Relaxed structures from a DFT study of Ge on Si's site at the I3 (T2) stacking fault on (0001) in Si (P63/mmc)

They can include metastable forms, forms that only their symmetry keeps from distorting, and reference structures, such as a clean host or a free molecule. Many lattices were held, and may come from another functional. Learned potentials proposed many of the starting structures, and made any amorphous part.

A periodic cell with the fault and a point defect at one site (1 Ge and 239 Si atoms), relaxed in r2SCAN:
240
Lattice="11.487 -6.632 0 0 13.264 0 0 0 31.6319" pbc="T T T"
Si 5.744 -3.316 0.023
Si 9.573 -3.316 0.023
Si 0 0 0.023
Si 3.829 0 0.023
Si 7.658 0 0.023
Si 1.915 3.316 0.023
Si 5.744 3.316 0.023
Si 9.573 3.316 0.023
Si 0.001 6.632 0.023
Si 3.829 6.632 0.023
Si 7.658 6.632 0.023
Si 1.915 9.948 0.023
Si 5.744 -3.316 2.392
Si 9.573 -3.316 2.392
Si 0 0 2.392
Si 3.829 0 2.392
Si 7.658 0 2.392
Si 1.915 3.316 2.391
Si 5.744 3.316 2.392
Si 9.573 3.316 2.392
Si 0 6.632 2.392
Si 3.829 6.632 2.392
Si 7.659 6.632 2.392
Si 1.915 9.948 2.392
Si 7.659 -4.421 3.191
Si 1.915 -1.105 3.191
Si 5.744 -1.105 3.191
Si 9.573 -1.105 3.19
Si 0.001 2.211 3.191
Si 3.83 2.211 3.191
Si 7.658 2.211 3.19
Si 1.915 5.527 3.191
Si 5.744 5.527 3.191
Si 9.573 5.527 3.191
Si 0.001 8.843 3.19
Si 3.83 8.843 3.191
Si 7.659 -4.421 5.559
Si 1.915 -1.105 5.56
Si 5.744 -1.105 5.56
Si 9.573 -1.105 5.559
Si 0.001 2.211 5.56
Si 3.83 2.211 5.56
Si 7.658 2.211 5.559
Si 1.915 5.527 5.559
Si 5.744 5.527 5.559
Si 9.573 5.527 5.56
Si 0.001 8.843 5.559
Si 3.83 8.844 5.559
Si 5.744 -3.316 6.358
Si 9.573 -3.316 6.359
Si 0 0 6.359
Si 3.829 0 6.359
Si 7.659 0 6.358
Si 1.915 3.316 6.359
Si 5.744 3.316 6.359
Si 9.573 3.316 6.358
Si 0 6.633 6.358
Si 3.83 6.633 6.358
Si 7.658 6.632 6.358
Si 1.915 9.949 6.359
Si 5.745 -3.316 8.726
Si 9.573 -3.316 8.727
Si 0 0 8.728
Si 3.83 0 8.728
Si 7.66 0 8.726
Si 1.915 3.317 8.728
Si 5.744 3.316 8.727
Si 9.572 3.315 8.726
Si 0 6.633 8.726
Si 3.83 6.634 8.726
Si 7.658 6.632 8.726
Si 1.915 9.949 8.727
Si 7.659 -4.422 9.526
Si 1.915 -1.105 9.527
Si 5.746 -1.106 9.523
Si 9.574 -1.106 9.526
Si 0.001 2.211 9.527
Si 3.83 2.211 9.527
Si 7.658 2.21 9.526
Si 1.915 5.529 9.523
Si 5.743 5.527 9.526
Si 9.572 5.526 9.523
Si 0.001 8.843 9.526
Si 3.83 8.844 9.526
Si 7.659 -4.422 11.897
Si 1.915 -1.106 11.897
Si 5.747 -1.107 11.892
Si 9.574 -1.105 11.896
Si 0 2.211 11.898
Si 3.83 2.211 11.897
Si 7.658 2.21 11.897
Si 1.915 5.53 11.892
Si 5.743 5.527 11.896
Si 9.57 5.525 11.893
Si 0 8.843 11.896
Si 3.83 8.843 11.897
Si 5.745 -3.316 12.691
Si 9.572 -3.316 12.691
Si 3.834 -0.003 12.686
Si 7.659 -0.001 12.691
Si 1.915 3.32 12.687
Si 5.744 3.316 12.691
Si 9.572 3.315 12.691
Si 0 6.633 12.691
Si 3.829 6.633 12.691
Si 7.657 6.631 12.691
Si 11.483 6.629 12.686
Si 1.915 9.948 12.692
Si 5.749 -3.32 15.043
Si 9.575 -3.317 15.042
Si 3.859 -0.017 15.032
Si 7.665 -0.003 15.042
Si 1.915 3.349 15.033
Si 5.743 3.315 15.043
Si 9.569 3.312 15.042
Si 0 6.638 15.042
Si 3.83 6.637 15.042
Si 7.653 6.629 15.042
Si 11.459 6.616 15.033
Si 1.915 9.95 15.043
Si 7.66 -2.212 15.838
Si 11.484 -2.202 15.837
Ge 1.916 1.104 15.84
Si 5.754 1.104 15.837
Si 9.573 1.105 15.838
Si 3.833 4.429 15.837
Si 7.657 4.42 15.838
Si 11.482 4.415 15.838
Si 1.915 7.739 15.837
Si 5.744 7.737 15.838
Si 9.564 7.736 15.837
Si 3.835 11.046 15.837
Si 9.573 -5.527 18.21
Si 3.83 -2.211 18.21
Si 7.659 -2.211 18.21
Si 1.915 1.106 18.246
Si 5.745 1.105 18.21
Si 9.573 1.105 18.21
Si 0.001 4.421 18.21
Si 3.829 4.422 18.21
Si 7.658 4.421 18.21
Si 1.915 7.737 18.21
Si 5.744 7.737 18.21
Si 0 11.053 18.21
Si 5.744 -3.316 19.004
Si 9.573 -3.316 19.004
Si 3.834 -0.002 19.011
Si 7.659 0 19.004
Si 1.916 3.321 19.012
Si 5.744 3.316 19.004
Si 9.573 3.316 19.004
Si 0.001 6.632 19.004
Si 3.829 6.632 19.004
Si 7.659 6.632 19.004
Si 11.483 6.629 19.012
Si 1.915 9.948 19.004
Si 5.744 -3.316 21.356
Si 9.573 -3.316 21.356
Si 3.832 -0.002 21.36
Si 7.658 0 21.356
Si 1.915 3.319 21.361
Si 5.744 3.316 21.355
Si 9.572 3.316 21.356
Si 0 6.633 21.356
Si 3.829 6.632 21.356
Si 7.658 6.631 21.356
Si 11.485 6.631 21.361
Si 1.915 9.949 21.355
Si 7.658 -4.422 22.15
Si 9.573 -1.105 22.15
Si 7.658 2.21 22.15
Si 5.743 5.527 22.15
Si 0 8.844 22.15
Si 3.829 8.843 22.15
Si 1.915 -1.105 22.151
Si 5.746 -1.107 22.153
Si 0 2.211 22.151
Si 3.83 2.211 22.151
Si 1.914 5.529 22.153
Si 9.571 5.526 22.153
Si 7.659 -4.421 24.521
Si 1.915 -1.105 24.521
Si 5.745 -1.106 24.522
Si 9.573 -1.105 24.521
Si 0 2.211 24.521
Si 3.83 2.211 24.521
Si 7.658 2.211 24.52
Si 1.915 5.528 24.523
Si 5.744 5.527 24.52
Si 9.572 5.527 24.523
Si 0.001 8.844 24.52
Si 3.83 8.843 24.521
Si 5.744 -3.317 25.32
Si 9.573 -3.316 25.32
Si 0 0 25.32
Si 3.83 0 25.32
Si 7.659 0 25.32
Si 1.915 3.316 25.319
Si 5.744 3.316 25.32
Si 9.572 3.316 25.32
Si 0 6.633 25.32
Si 3.83 6.633 25.32
Si 7.657 6.632 25.32
Si 1.915 9.948 25.32
Si 5.744 -3.316 27.689
Si 9.573 -3.316 27.688
Si 0 0 27.688
Si 3.829 0 27.688
Si 7.659 0 27.688
Si 1.915 3.316 27.688
Si 5.744 3.316 27.688
Si 9.573 3.316 27.688
Si 0 6.632 27.688
Si 3.83 6.632 27.688
Si 7.658 6.632 27.688
Si 1.915 9.948 27.688
Si 7.659 -4.421 28.488
Si 1.915 -1.105 28.487
Si 5.744 -1.105 28.487
Si 9.573 -1.105 28.487
Si 0.001 2.211 28.487
Si 3.83 2.211 28.487
Si 7.659 2.211 28.487
Si 1.915 5.527 28.487
Si 5.744 5.527 28.487
Si 9.573 5.527 28.487
Si 0.001 8.843 28.487
Si 3.83 8.843 28.488
Si 7.659 -4.421 30.856
Si 1.915 -1.105 30.856
Si 5.744 -1.105 30.856
Si 9.573 -1.105 30.856
Si 0.001 2.211 30.856
Si 3.83 2.211 30.856
Si 7.659 2.211 30.856
Si 1.915 5.527 30.856
Si 5.744 5.527 30.856
Si 9.573 5.527 30.856
Si 0.001 8.843 30.856
Si 3.83 8.843 30.856

A periodic cell with the fault and a point defect at one site (1 Ge and 239 Si atoms), relaxed in r2SCAN:
240
Lattice="11.487 -6.632 0 0 13.264 0 0 0 31.6319" pbc="T T T"
Si 5.744 -3.316 0.022
Si 9.573 -3.316 0.023
Si 0 0 0.023
Si 3.829 0 0.023
Si 7.658 0 0.023
Si 1.915 3.316 0.023
Si 5.744 3.316 0.023
Si 9.573 3.316 0.024
Si 0 6.632 0.023
Si 3.829 6.632 0.022
Si 7.658 6.632 0.023
Si 1.915 9.948 0.023
Si 5.744 -3.316 2.391
Si 9.573 -3.316 2.392
Si 0 0 2.392
Si 3.829 0 2.392
Si 7.658 0 2.391
Si 1.915 3.316 2.392
Si 5.744 3.316 2.391
Si 9.573 3.316 2.393
Si 0 6.632 2.392
Si 3.829 6.632 2.391
Si 7.658 6.632 2.392
Si 1.915 9.948 2.392
Si 7.658 -4.421 3.19
Si 1.915 -1.105 3.191
Si 5.744 -1.105 3.19
Si 9.573 -1.105 3.191
Si 0.001 2.211 3.191
Si 3.83 2.211 3.19
Si 7.658 2.211 3.191
Si 1.915 5.527 3.19
Si 5.744 5.527 3.19
Si 9.573 5.527 3.191
Si 0.001 8.843 3.191
Si 3.83 8.843 3.19
Si 7.658 -4.421 5.559
Si 1.915 -1.105 5.56
Si 5.744 -1.106 5.559
Si 9.573 -1.104 5.559
Si 0 2.211 5.56
Si 3.83 2.211 5.559
Si 7.658 2.211 5.559
Si 1.915 5.527 5.559
Si 5.744 5.527 5.559
Si 9.574 5.527 5.56
Si 0.001 8.842 5.559
Si 3.83 8.842 5.559
Si 5.743 -3.316 6.359
Si 9.572 -3.315 6.358
Si 0.001 0 6.36
Si 3.83 0 6.357
Si 7.658 0 6.359
Si 1.916 3.317 6.357
Si 5.744 3.316 6.359
Si 9.573 3.316 6.358
Si 0 6.632 6.359
Si 3.829 6.631 6.359
Si 7.658 6.633 6.357
Si 1.915 9.947 6.357
Si 5.743 -3.317 8.727
Si 9.571 -3.313 8.726
Si 0.001 0 8.729
Si 3.831 0 8.725
Si 7.656 0.001 8.728
Si 1.916 3.317 8.725
Si 5.743 3.316 8.727
Si 9.573 3.315 8.726
Si 0 6.632 8.728
Si 3.829 6.63 8.728
Si 7.657 6.633 8.725
Si 1.916 9.945 8.725
Si 7.659 -4.421 9.526
Si 1.918 -1.108 9.521
Si 5.744 -1.106 9.527
Si 9.572 -1.103 9.527
Si 0 2.215 9.521
Si 3.829 2.21 9.526
Si 7.659 2.212 9.527
Si 1.914 5.527 9.527
Si 5.745 5.527 9.527
Si 9.57 5.526 9.521
Si 0 8.843 9.526
Si 3.83 8.841 9.526
Si 7.657 -4.421 11.897
Si 1.919 -1.108 11.89
Si 5.744 -1.106 11.898
Si 9.572 -1.105 11.898
Si 0 2.216 11.89
Si 3.83 2.211 11.897
Si 7.659 2.212 11.897
Si 1.914 5.526 11.897
Si 5.745 5.527 11.898
Si 9.569 5.525 11.889
Si 0 8.843 11.897
Si 3.829 8.841 11.897
Si 5.742 -3.316 12.693
Si 9.571 -3.316 12.692
Si 0.001 0 12.655
Si 3.83 0 12.692
Si 7.657 0.001 12.692
Si 1.915 3.316 12.692
Si 5.744 3.316 12.693
Si 9.574 3.316 12.692
Si 0 6.632 12.693
Si 3.829 6.631 12.692
Si 7.659 6.633 12.692
Si 1.915 9.947 12.692
Si 5.743 -3.315 15.044
Si 9.567 -3.308 15.044
Ge 0 -0.001 15.04
Si 3.836 0 15.044
Si 7.658 0.002 15.043
Si 1.92 3.322 15.044
Si 5.745 3.317 15.044
Si 9.57 3.309 15.044
Si 0 6.631 15.044
Si 3.83 6.632 15.043
Si 7.651 6.633 15.044
Si 1.919 9.94 15.044
Si 9.545 -5.509 15.849
Si 3.829 -2.211 15.84
Si 7.654 -2.205 15.838
Si 1.943 1.122 15.85
Si 5.748 1.107 15.838
Si 9.571 1.101 15.839
Si 0 4.42 15.839
Si 3.833 4.425 15.838
Si 7.659 4.422 15.84
Si 1.917 7.732 15.838
Si 5.739 7.739 15.838
Si 0.001 11.02 15.849
Si 9.567 -5.524 18.216
Si 3.829 -2.211 18.212
Si 7.657 -2.21 18.211
Si 1.92 1.108 18.217
Si 5.744 1.105 18.211
Si 9.573 1.105 18.211
Si 0 4.421 18.212
Si 3.83 4.421 18.211
Si 7.658 4.422 18.212
Si 1.915 7.736 18.211
Si 5.743 7.738 18.211
Si 0 11.048 18.217
Si 5.744 -3.316 19.005
Si 9.572 -3.314 19.008
Si 0 0.001 18.998
Si 3.831 -0.001 19.009
Si 7.659 0 19.006
Si 1.915 3.318 19.008
Si 5.744 3.316 19.005
Si 9.571 3.315 19.008
Si 0.001 6.632 19.005
Si 3.83 6.631 19.006
Si 7.656 6.632 19.009
Si 1.916 9.946 19.009
Si 5.744 -3.316 21.357
Si 9.572 -3.315 21.358
Si 0 0 21.351
Si 3.83 -0.001 21.358
Si 7.658 0 21.357
Si 1.915 3.317 21.358
Si 5.743 3.316 21.357
Si 9.571 3.315 21.358
Si 0 6.631 21.356
Si 3.829 6.632 21.357
Si 7.657 6.631 21.359
Si 1.916 9.946 21.358
Si 1.914 -1.106 22.149
Si 0 2.21 22.149
Si 9.573 5.527 22.15
Si 7.658 -4.421 22.151
Si 5.744 -1.106 22.152
Si 9.572 -1.104 22.152
Si 3.829 2.211 22.151
Si 7.657 2.21 22.152
Si 1.915 5.527 22.152
Si 5.743 5.526 22.152
Si 0 8.842 22.151
Si 3.83 8.842 22.152
Si 7.658 -4.421 24.521
Si 1.914 -1.105 24.52
Si 5.744 -1.105 24.522
Si 9.573 -1.105 24.522
Si 0 2.21 24.52
Si 3.83 2.211 24.521
Si 7.658 2.211 24.522
Si 1.915 5.527 24.522
Si 5.744 5.527 24.522
Si 9.573 5.527 24.52
Si 0 8.842 24.522
Si 3.83 8.843 24.522
Si 5.744 -3.316 25.321
Si 9.573 -3.316 25.319
Si 0 0 25.319
Si 3.829 0 25.319
Si 7.658 0 25.321
Si 1.914 3.316 25.319
Si 5.743 3.316 25.321
Si 9.573 3.316 25.32
Si 0 6.632 25.321
Si 3.829 6.632 25.321
Si 7.659 6.632 25.319
Si 1.915 9.948 25.319
Si 5.744 -3.316 27.689
Si 9.573 -3.316 27.688
Si 0 0 27.688
Si 3.829 0 27.687
Si 7.658 0 27.689
Si 1.915 3.316 27.687
Si 5.744 3.316 27.689
Si 9.573 3.316 27.689
Si 0 6.632 27.689
Si 3.829 6.632 27.689
Si 7.659 6.632 27.688
Si 1.915 9.948 27.688
Si 7.659 -4.421 28.487
Si 1.915 -1.105 28.487
Si 5.744 -1.105 28.487
Si 9.573 -1.105 28.487
Si 0.001 2.211 28.487
Si 3.829 2.211 28.487
Si 7.658 2.211 28.488
Si 1.915 5.527 28.487
Si 5.744 5.527 28.487
Si 9.573 5.527 28.487
Si 0.001 8.843 28.488
Si 3.829 8.843 28.487
Si 7.659 -4.421 30.856
Si 1.915 -1.105 30.856
Si 5.744 -1.105 30.856
Si 9.573 -1.105 30.856
Si 0.001 2.211 30.856
Si 3.829 2.211 30.856
Si 7.659 2.211 30.856
Si 1.915 5.527 30.856
Si 5.744 5.527 30.856
Si 9.573 5.527 30.856
Si 0 8.843 30.857
Si 3.829 8.843 30.856

A periodic cell with the fault and a point defect at one site (1 Ge and 239 Si atoms), relaxed in r2SCAN:
240
Lattice="11.487 -6.632 0 0 13.264 0 0 0 31.6319" pbc="T T T"
Si 5.743 -3.316 0.023
Si 9.572 -3.316 0.023
Si 0 0 0.023
Si 3.828 0 0.023
Si 7.657 0 0.023
Si 1.914 3.316 0.023
Si 5.743 3.316 0.022
Si 9.572 3.316 0.023
Si -0.001 6.632 0.022
Si 3.828 6.632 0.023
Si 7.657 6.632 0.024
Si 1.914 9.948 0.023
Si 5.743 -3.316 2.391
Si 9.572 -3.316 2.392
Si 0 0 2.392
Si 3.829 0 2.391
Si 7.657 0 2.391
Si 1.914 3.316 2.392
Si 5.743 3.316 2.391
Si 9.572 3.316 2.392
Si -0.001 6.632 2.391
Si 3.828 6.632 2.391
Si 7.658 6.632 2.392
Si 1.914 9.948 2.392
Si 7.657 -4.421 3.19
Si 1.914 -1.105 3.191
Si 5.743 -1.106 3.19
Si 9.572 -1.105 3.19
Si 0 2.21 3.191
Si 3.829 2.211 3.19
Si 7.657 2.211 3.19
Si 1.914 5.527 3.19
Si 5.743 5.527 3.19
Si 9.573 5.527 3.192
Si 0 8.842 3.19
Si 3.829 8.843 3.19
Si 7.657 -4.421 5.559
Si 1.914 -1.105 5.561
Si 5.744 -1.106 5.559
Si 9.572 -1.105 5.559
Si 0 2.211 5.561
Si 3.829 2.211 5.558
Si 7.657 2.21 5.559
Si 1.914 5.527 5.559
Si 5.743 5.527 5.559
Si 9.572 5.527 5.561
Si 0 8.842 5.558
Si 3.829 8.842 5.559
Si 5.742 -3.316 6.359
Si 9.571 -3.315 6.357
Si 0 0 6.362
Si 3.83 0 6.357
Si 7.657 0 6.358
Si 1.915 3.316 6.357
Si 5.743 3.316 6.359
Si 9.572 3.315 6.357
Si -0.001 6.632 6.359
Si 3.828 6.632 6.358
Si 7.656 6.632 6.357
Si 1.914 9.947 6.357
Si 5.743 -3.316 8.728
Si 9.57 -3.314 8.725
Si -0.001 0 8.732
Si 3.831 0 8.725
Si 7.657 0 8.727
Si 1.915 3.318 8.725
Si 5.743 3.315 8.728
Si 9.572 3.313 8.724
Si -0.001 6.632 8.728
Si 3.829 6.631 8.727
Si 7.655 6.632 8.725
Si 1.915 9.946 8.725
Si 7.658 -4.421 9.526
Si 1.918 -1.107 9.521
Si 5.744 -1.106 9.526
Si 9.572 -1.104 9.527
Si -0.001 2.216 9.52
Si 3.828 2.211 9.526
Si 7.658 2.21 9.527
Si 1.915 5.528 9.526
Si 5.742 5.526 9.526
Si 9.568 5.524 9.52
Si 0 8.843 9.526
Si 3.829 8.842 9.526
Si 7.659 -4.423 11.897
Si 1.943 -1.123 11.887
Si 5.748 -1.107 11.897
Si 9.571 -1.1 11.898
Si -0.001 2.243 11.887
Si 3.828 2.21 11.897
Si 7.654 2.208 11.898
Si 1.916 5.531 11.897
Si 5.739 5.525 11.897
Si 9.544 5.51 11.886
Si 0 8.843 11.897
Si 3.833 8.838 11.897
Si 5.745 -3.317 12.692
Si 9.569 -3.309 12.693
Ge 0 -0.001 12.696
Si 3.837 -0.001 12.693
Si 7.657 0 12.694
Si 1.917 3.322 12.693
Si 5.742 3.315 12.693
Si 9.568 3.31 12.693
Si 0 6.632 12.693
Si 3.829 6.631 12.694
Si 7.65 6.631 12.694
Si 1.919 9.94 12.693
Si 5.745 -3.317 15.044
Si 9.574 -3.316 15.045
Si 3.829 -0.001 15.045
Si 7.658 0 15.045
Si 1.914 3.317 15.045
Si 5.744 3.315 15.044
Si 9.572 3.315 15.045
Si 0.001 6.633 15.044
Si 3.83 6.631 15.045
Si 7.657 6.631 15.045
Si 1.916 9.948 15.045
Si 0.001 0 15.081
Si 9.568 -5.525 15.846
Si 3.83 -2.211 15.838
Si 7.658 -2.211 15.839
Si 1.92 1.108 15.847
Si 5.743 1.105 15.839
Si 9.573 1.104 15.839
Si 0 4.423 15.839
Si 3.829 4.421 15.839
Si 7.658 4.42 15.839
Si 1.916 7.737 15.839
Si 5.744 7.737 15.839
Si 0 11.048 15.846
Si 9.571 -5.525 18.217
Si 3.83 -2.211 18.211
Si 7.658 -2.21 18.211
Si 1.917 1.107 18.217
Si 5.743 1.105 18.211
Si 9.573 1.105 18.211
Si 0 4.421 18.211
Si 3.829 4.421 18.211
Si 7.659 4.421 18.212
Si 1.916 7.736 18.211
Si 5.744 7.737 18.212
Si 0.001 11.05 18.217
Si 5.744 -3.316 19.005
Si 9.572 -3.314 19.008
Si 0 0 19.006
Si 3.831 -0.001 19.007
Si 7.659 0.001 19.005
Si 1.915 3.318 19.008
Si 5.745 3.316 19.005
Si 9.572 3.315 19.008
Si 0.001 6.632 19.005
Si 3.831 6.631 19.005
Si 7.658 6.631 19.007
Si 1.917 9.946 19.007
Si 5.744 -3.316 21.356
Si 9.572 -3.315 21.358
Si 0 0 21.357
Si 3.829 -0.001 21.358
Si 7.658 0 21.356
Si 1.914 3.317 21.358
Si 5.743 3.315 21.356
Si 9.572 3.315 21.358
Si 0 6.632 21.356
Si 3.829 6.631 21.356
Si 7.657 6.632 21.358
Si 1.916 9.947 21.357
Si 7.658 -4.421 22.151
Si 1.915 -1.106 22.151
Si 5.744 -1.106 22.151
Si 9.573 -1.104 22.152
Si 0 2.211 22.151
Si 3.829 2.21 22.151
Si 7.658 2.211 22.151
Si 1.915 5.527 22.151
Si 5.743 5.526 22.151
Si 9.572 5.526 22.151
Si 0.001 8.843 22.151
Si 3.83 8.842 22.151
Si 7.658 -4.421 24.521
Si 1.914 -1.105 24.521
Si 5.744 -1.106 24.521
Si 9.573 -1.105 24.522
Si 0 2.21 24.522
Si 3.829 2.211 24.521
Si 7.658 2.21 24.522
Si 1.914 5.527 24.522
Si 5.743 5.526 24.522
Si 9.573 5.527 24.522
Si 0 8.843 24.521
Si 3.829 8.843 24.521
Si 5.743 -3.316 25.32
Si 9.572 -3.316 25.32
Si 0 0 25.32
Si 3.829 0 25.319
Si 7.658 0 25.32
Si 1.914 3.316 25.32
Si 5.743 3.316 25.32
Si 9.572 3.316 25.32
Si 0 6.632 25.32
Si 3.829 6.632 25.32
Si 7.658 6.632 25.32
Si 1.914 9.948 25.319
Si 5.743 -3.316 27.688
Si 9.572 -3.316 27.689
Si -0.001 0 27.689
Si 3.829 0 27.688
Si 7.658 0 27.689
Si 1.914 3.316 27.688
Si 5.743 3.316 27.688
Si 9.572 3.316 27.688
Si 0 6.632 27.688
Si 3.829 6.632 27.688
Si 7.658 6.632 27.688
Si 1.914 9.948 27.688
Si 7.658 -4.422 28.487
Si 1.914 -1.105 28.487
Si 5.743 -1.105 28.487
Si 9.572 -1.105 28.487
Si 0 2.211 28.488
Si 3.829 2.21 28.487
Si 7.658 2.211 28.487
Si 1.914 5.527 28.487
Si 5.743 5.527 28.487
Si 9.572 5.527 28.488
Si 0 8.843 28.487
Si 3.829 8.843 28.487
Si 7.658 -4.421 30.856
Si 1.914 -1.105 30.856
Si 5.743 -1.105 30.856
Si 9.572 -1.106 30.856
Si 0 2.21 30.856
Si 3.829 2.211 30.856
Si 7.658 2.211 30.856
Si 1.914 5.527 30.856
Si 5.743 5.527 30.856
Si 9.572 5.527 30.857
Si 0 8.843 30.856
Si 3.829 8.843 30.856

A periodic cell with the fault and a point defect at one site (1 Ge and 239 Si atoms), relaxed in r2SCAN:
240
Lattice="11.487 -6.632 0 0 13.264 0 0 0 31.6319" pbc="T T T"
Si 5.744 -3.317 0.022
Si 9.573 -3.316 0.022
Si 0 -0.001 0.022
Si 3.829 -0.001 0.022
Si 7.658 0 0.021
Si 1.915 3.315 0.022
Si 5.743 3.316 0.022
Si 9.573 3.316 0.022
Si 0 6.632 0.022
Si 3.829 6.632 0.022
Si 7.658 6.632 0.022
Si 1.914 9.947 0.022
Si 5.743 -3.316 2.391
Si 9.572 -3.316 2.391
Si -0.001 0 2.39
Si 3.829 0 2.391
Si 7.658 0 2.39
Si 1.914 3.316 2.391
Si 5.743 3.316 2.391
Si 9.573 3.316 2.391
Si -0.001 6.632 2.391
Si 3.829 6.632 2.391
Si 7.658 6.632 2.391
Si 1.914 9.948 2.391
Si 7.658 -4.421 3.19
Si 1.914 -1.106 3.189
Si 5.744 -1.106 3.189
Si 9.572 -1.105 3.19
Si -0.001 2.21 3.189
Si 3.829 2.211 3.19
Si 7.658 2.21 3.189
Si 1.914 5.527 3.189
Si 5.743 5.527 3.189
Si 9.572 5.527 3.19
Si 0 8.843 3.19
Si 3.829 8.843 3.19
Si 7.657 -4.422 5.56
Si 11.485 -4.421 5.557
Si 1.913 -1.105 5.558
Si 5.744 -1.106 5.557
Si 9.572 -1.105 5.559
Si 3.828 2.211 5.559
Si 7.659 2.21 5.557
Si 1.913 5.529 5.557
Si 5.743 5.528 5.558
Si 9.572 5.527 5.56
Si 0 8.843 5.56
Si 3.828 8.843 5.56
Si 5.743 -3.316 6.359
Si 9.571 -3.316 6.359
Si -0.001 0.001 6.358
Si 3.829 -0.002 6.354
Si 7.657 0 6.359
Si 11.486 0.001 6.359
Si 1.911 3.318 6.354
Si 5.746 3.317 6.353
Si 9.572 3.316 6.359
Si 3.828 6.632 6.359
Si 7.657 6.632 6.359
Si 1.914 9.949 6.359
Si 11.486 -6.631 8.727
Si 5.742 -3.316 8.727
Si 9.57 -3.316 8.728
Si 3.828 -0.004 8.721
Si 7.657 0 8.728
Si 11.486 0.001 8.727
Si 1.91 3.319 8.722
Si 5.747 3.318 8.72
Si 9.572 3.316 8.728
Si 3.828 6.632 8.728
Si 7.657 6.632 8.728
Si 1.914 9.949 8.728
Si 11.486 -4.42 9.527
Si 1.914 -1.104 9.526
Si 5.743 -1.105 9.527
Si 9.572 -1.105 9.527
Si 3.829 2.211 9.492
Si 7.658 2.211 9.527
Si 1.913 5.528 9.526
Si 5.743 5.527 9.527
Si 9.572 5.527 9.527
Si 0 8.843 9.527
Si 3.828 8.843 9.527
Si 7.656 8.842 9.527
Si 7.658 -4.422 11.898
Si 11.479 -4.421 11.898
Si 5.746 -1.113 11.898
Si 9.571 -1.105 11.897
Ge 3.827 2.21 11.897
Si 7.665 2.212 11.899
Si 1.909 5.533 11.897
Si 5.748 5.534 11.898
Si 9.573 5.527 11.897
Si 0 8.842 11.898
Si 3.829 8.841 11.898
Si 1.911 12.151 11.897
Si 9.567 -3.315 12.694
Si 0 0 12.693
Si 3.828 -0.034 12.704
Si 7.657 0 12.693
Si 11.483 0.003 12.693
Si 1.885 3.332 12.705
Si 5.771 3.332 12.703
Si 9.577 3.317 12.693
Si 3.829 6.63 12.694
Si 7.662 6.635 12.694
Si 1.914 9.943 12.694
Si 5.744 9.943 12.693
Si 9.573 -3.317 15.045
Si 0.001 0 15.044
Si 7.66 -0.001 15.044
Si 9.575 3.315 15.045
Si 0.001 6.632 15.045
Si 3.83 6.632 15.045
Si 7.66 6.631 15.045
Si 1.916 9.947 15.045
Si 5.744 9.946 15.045
Si 3.83 -0.006 15.05
Si 1.911 3.318 15.051
Si 5.75 3.317 15.05
Si 9.573 -5.527 15.839
Si 7.658 -2.212 15.839
Si 11.484 -2.209 15.844
Si 1.915 1.104 15.838
Si 5.745 1.104 15.838
Si 9.574 1.105 15.839
Si 3.83 4.421 15.837
Si 7.663 4.422 15.843
Si 1.915 7.736 15.839
Si 5.745 7.736 15.839
Si 3.83 11.049 15.843
Si 0.002 11.053 15.839
Si 9.574 -5.528 18.211
Si 7.659 -2.212 18.211
Si 1.916 1.104 18.211
Si 5.745 1.104 18.211
Si 9.574 1.104 18.211
Si 0 4.421 18.214
Si 3.831 4.42 18.21
Si 7.661 4.421 18.214
Si 1.916 7.736 18.211
Si 5.745 7.736 18.211
Si 0.002 11.052 18.211
Si 3.831 11.051 18.214
Si 5.745 -3.318 19.006
Si 9.573 -3.317 19.006
Si 0.002 -0.001 19.005
Si 3.831 -0.001 19.005
Si 7.66 -0.001 19.005
Si 1.916 3.316 19.005
Si 5.746 3.315 19.005
Si 9.576 3.315 19.006
Si 0.002 6.632 19.006
Si 3.831 6.631 19.005
Si 7.66 6.631 19.006
Si 1.916 9.946 19.006
Si 5.745 -3.318 21.356
Si 9.573 -3.317 21.357
Si 0.001 -0.001 21.356
Si 3.83 -0.001 21.356
Si 7.659 -0.001 21.355
Si 1.916 3.315 21.355
Si 5.744 3.315 21.355
Si 9.574 3.315 21.357
Si 0.001 6.631 21.357
Si 3.83 6.631 21.355
Si 7.659 6.631 21.357
Si 1.915 9.947 21.357
Si 1.916 -1.106 22.15
Si 5.745 -1.106 22.15
Si 0.001 2.21 22.15
Si 3.83 2.21 22.15
Si 7.659 2.21 22.15
Si 1.916 5.526 22.15
Si 5.745 5.526 22.15
Si 7.659 -4.423 22.151
Si 9.574 -1.106 22.15
Si 9.574 5.525 22.15
Si 0.001 8.842 22.151
Si 3.83 8.841 22.15
Si 7.659 -4.422 24.521
Si 1.916 -1.106 24.52
Si 5.745 -1.106 24.52
Si 9.574 -1.106 24.52
Si 0.001 2.21 24.52
Si 3.83 2.21 24.52
Si 7.659 2.21 24.52
Si 1.916 5.526 24.52
Si 5.745 5.526 24.52
Si 9.574 5.526 24.521
Si 0.001 8.842 24.521
Si 3.83 8.842 24.52
Si 5.744 -3.317 25.319
Si 9.574 -3.317 25.319
Si 0.001 -0.001 25.319
Si 3.83 -0.001 25.319
Si 7.659 -0.001 25.319
Si 1.915 3.315 25.319
Si 5.744 3.315 25.319
Si 9.573 3.315 25.319
Si 0.001 6.631 25.319
Si 3.83 6.631 25.319
Si 7.659 6.631 25.319
Si 1.915 9.947 25.319
Si 5.744 -3.317 27.687
Si 9.573 -3.317 27.687
Si 0.001 -0.001 27.687
Si 3.829 -0.001 27.687
Si 7.658 -0.001 27.687
Si 1.915 3.315 27.687
Si 5.744 3.315 27.687
Si 9.573 3.315 27.687
Si 0.001 6.631 27.687
Si 3.829 6.631 27.687
Si 7.658 6.631 27.688
Si 1.915 9.947 27.687
Si 7.659 -4.422 28.486
Si 1.915 -1.106 28.486
Si 5.744 -1.106 28.486
Si 9.573 -1.106 28.486
Si 0.001 2.21 28.486
Si 3.83 2.21 28.486
Si 7.659 2.21 28.486
Si 1.915 5.526 28.486
Si 5.744 5.526 28.487
Si 9.573 5.526 28.486
Si 0.001 8.842 28.486
Si 3.83 8.842 28.486
Si 7.658 -4.421 30.855
Si 1.915 -1.106 30.855
Si 5.744 -1.106 30.855
Si 9.573 -1.106 30.855
Si 0 2.21 30.855
Si 3.829 2.21 30.855
Si 7.658 2.211 30.855
Si 1.915 5.526 30.855
Si 5.744 5.527 30.855
Si 9.573 5.526 30.855
Si 0 8.842 30.855
Si 3.829 8.842 30.855
